Relaxed point defects in BiInTe2 (R-3m)

Each is one defect in a periodic cell, named by the atoms that it adds and removes. Nearby atoms may have rearranged, and its site needn't be the most stable one. Unless it was free, the lattice is the bulk crystal's, which may come from another functional.

One In vacancy (Bi12In11Te24), relaxed in r2SCAN+rVV10:
47
Lattice="-11.2937 1.3041 7.4231 2.2587 1.3041 -14.8462 -4.5175 -10.4327 7.4231" pbc="T T T"
In 0.003 0.002 -11.149
Te 0.005 -2.613 -9.231
Te -2.26 1.311 -9.231
Bi -2.191 -1.265 -7.382
Te -4.515 -7.819 -5.618
Te -6.754 -3.899 -5.638
Te -2.243 -3.909 -5.616
Te -9.029 -0.001 -5.618
Te -4.506 0.012 -5.616
Te 0.025 0.014 -5.59
In -6.789 -6.5 -3.735
In -2.261 -6.517 -3.712
In -9.024 -2.629 -3.735
In -4.517 -2.608 -3.712
In -6.774 1.301 -3.712
Te -9.06 -5.231 -1.833
Te -4.528 -5.229 -1.807
Te -6.792 -1.307 -1.807
Te -2.281 -1.317 -1.785
Bi -9.049 -7.817 -0.028
Bi -4.504 -7.832 0.028
Bi -6.844 -3.951 -0.041
Bi -2.274 -3.964 0.049
Bi -11.294 -3.928 -0.028
Bi -9.034 0.016 0.028
Bi -4.57 0.013 0.049
Bi -0.004 -0.003 -0.036
Te -11.295 -6.521 1.814
Te -6.775 -6.527 1.808
Te -9.04 -2.604 1.808
Te -4.542 -2.622 1.809
In -6.764 -9.149 3.735
In -9.038 -5.218 3.726
In -4.51 -5.229 3.712
In -11.305 -1.283 3.735
In -6.784 -1.291 3.712
Te -13.552 -7.824 5.609
Te -9.037 -7.83 5.618
Te -4.505 -7.838 5.599
Te -11.299 -3.911 5.618
Te -6.752 -3.898 5.614
Te -9.04 0.017 5.599
Bi -6.723 -6.533 7.374
Bi -9.02 -2.556 7.374
Bi -11.289 -6.518 7.459
Te -11.306 -9.116 9.247
Te -13.547 -5.233 9.247
